Relaxed surfaces of CaLaN3 (Cmcm)

Miller indices refer to the conventional cell with roughly a = 5.0 Å, b = 6.0 Å, c = 10.2 Å. A slab's termination, or an adsorbate's site, needn't be the most stable one. Unless it was free, the lattice is the bulk crystal's, which may come from another functional.

A (001) slab (4 Ca, 4 La and 12 N atoms), relaxed in r2SCAN with the first 10 atoms held:
20
Lattice="4.9578 0 0 0 5.9661 0 0 0 23.5655" pbc="T T F"
La 2.479 0.366 10.497
N 2.479 2.779 10.497
La 0 3.349 10.497
N 0 5.762 10.497
Ca 0 0 13.121
N 0 2.357 13.069
Ca 2.479 2.983 13.121
N 2.479 5.34 13.069
N 2.479 0.626 13.174
N 0 3.609 13.174
N 2.479 0.661 7.806
N 0 3.644 7.806
N 0 2.401 7.875
N 2.479 5.384 7.875
Ca 0 0.033 8.045
Ca 2.479 3.016 8.045
N 0 0.232 15.585
N 2.479 3.215 15.585
La 0 2.533 15.715
La 2.479 5.516 15.715

A (100) slab (12 Ca, 12 La and 36 N atoms), relaxed in r2SCAN:
60
Lattice="5.9661 0 0 0 10.497 0 0 0 28.0344" pbc="T T F"
N 2.362 0.059 7.653
N 2.362 5.19 7.653
N 3.604 5.307 7.653
N 3.604 10.438 7.653
Ca 0 0 7.834
Ca 0 5.249 7.834
La 3.353 2.624 7.925
La 2.613 7.873 7.925
N 5.619 2.624 8.088
N 0.347 7.873 8.088
Ca 2.983 0 10.247
N 2.884 2.624 10.202
Ca 2.983 5.249 10.247
N 3.082 7.873 10.202
N 5.338 0.031 10.272
La 0.313 2.624 10.312
N 5.338 5.218 10.272
N 0.628 5.279 10.272
La 5.653 7.873 10.312
N 0.628 10.466 10.272
Ca 0 0 12.779
N 2.357 0.055 12.757
La 3.342 2.624 12.785
N 5.721 2.624 12.835
Ca 0 5.249 12.779
N 2.357 5.194 12.757
N 3.609 5.303 12.757
N 0.245 7.873 12.835
La 2.624 7.873 12.785
N 3.609 10.442 12.757
La 0.359 2.624 15.249
N 2.738 2.624 15.199
N 3.229 7.873 15.199
La 5.607 7.873 15.249
Ca 2.983 0 15.255
N 5.34 0.055 15.278
Ca 2.983 5.249 15.255
N 5.34 5.194 15.278
N 0.626 5.303 15.278
N 0.626 10.442 15.278
La 3.296 2.624 17.723
La 2.67 7.873 17.723
Ca 0 0 17.788
N 2.355 0.031 17.763
N 5.867 2.624 17.832
Ca 0 5.249 17.788
N 2.355 5.218 17.763
N 3.611 5.279 17.763
N 0.099 7.873 17.832
N 3.611 10.466 17.763
N 2.636 2.624 19.947
N 3.331 7.873 19.947
La 0.37 2.624 20.109
La 5.596 7.873 20.109
Ca 2.983 0 20.2
Ca 2.983 5.249 20.2
N 5.345 0.059 20.382
N 5.345 5.19 20.381
N 0.621 5.307 20.381
N 0.621 10.438 20.382

A (201) slab (20 Ca, 20 La and 60 N atoms, net moment 0.1 μB), relaxed in r2SCAN:
100
Lattice="5.9661 0 0 0 21.5715 0 0 0 27.7026" pbc="T T F"
La 0.441 2.144 7.954
N 2.351 15.451 8.115
N 3.57 15.535 8.135
N 2.556 2.386 8.213
N 5.304 4.601 8.316
N 0.582 4.739 8.363
Ca 5.951 15.817 8.403
Ca 2.945 4.696 8.526
La 5.591 7.089 9.224
La 2.695 17.895 9.187
N 0.292 17.896 9.279
N 3.309 7.106 9.404
N 3.615 20.397 9.419
N 0.609 9.573 9.521
N 2.373 20.511 9.454
N 5.332 9.714 9.551
Ca 0.015 20.28 9.616
Ca 2.969 9.589 9.709
La 3.307 1.411 10.14
N 5.864 1.467 10.097
La 0.329 12.084 10.318
N 2.648 12.045 10.471
Ca 2.986 14.427 10.47
N 5.331 14.665 10.533
N 0.63 14.743 10.584
N 2.343 3.98 10.899
N 3.594 4.006 10.893
Ca 5.952 4.029 10.856
N 3.109 17.493 11.373
N 0.077 6.558 11.454
La 5.614 17.297 11.476
La 2.677 6.529 11.562
N 0.626 19.875 11.996
Ca 2.983 19.947 12.006
N 5.334 19.947 11.995
Ca 5.947 9.049 12.084
N 2.334 9.117 12.148
N 3.59 9.056 12.134
N 5.825 11.644 12.517
La 0.359 0.874 12.625
N 2.75 0.869 12.685
La 3.295 11.628 12.658
Ca 0.051 14.175 13.123
N 2.415 14.152 13.118
N 3.662 14.276 13.105
Ca 3.009 3.309 13.257
N 5.369 3.356 13.261
N 0.655 3.467 13.296
N 0.315 16.672 13.739
La 2.634 16.731 13.75
N 3.298 6.019 13.963
La 5.617 5.96 13.953
N 3.638 19.224 14.407
N 2.386 19.335 14.442
Ca 0.026 19.382 14.445
N 0.679 8.415 14.598
Ca 3.034 8.516 14.58
N 5.398 8.539 14.585
N 5.733 0.251 15.017
La 0.312 11.064 15.045
La 3.342 0.246 15.078
N 2.842 11.048 15.185
N 0.607 13.636 15.569
Ca 2.964 13.642 15.619
N 5.317 13.574 15.555
Ca 0 2.745 15.697
N 2.351 2.745 15.708
N 3.609 2.816 15.706
La 5.66 16.163 16.14
La 2.631 5.394 16.226
N 3.06 16.133 16.249
N 0.126 5.199 16.33
N 0.611 18.686 16.81
Ca 2.969 18.662 16.846
N 5.326 18.711 16.803
N 3.613 7.948 17.119
N 2.348 8.027 17.17
Ca 0.003 8.265 17.233
N 5.631 10.646 17.232
La 3.312 10.608 17.385
N 2.881 21.224 17.605
La 0.324 21.28 17.562
Ca 5.952 13.103 17.993
Ca 2.998 2.411 18.087
N 5.356 2.18 18.249
N 2.349 12.977 18.151
N 3.592 13.118 18.181
N 0.632 2.295 18.284
N 0.326 15.585 18.298
N 3.276 4.796 18.424
La 5.679 4.796 18.516
La 2.608 15.602 18.479
Ca 5.928 17.996 19.177
Ca 2.968 6.874 19.3
N 3.565 17.953 19.339
N 2.32 18.091 19.386
N 5.539 20.305 19.49
N 0.587 7.156 19.567
N 5.334 7.24 19.588
La 3.424 20.548 19.748
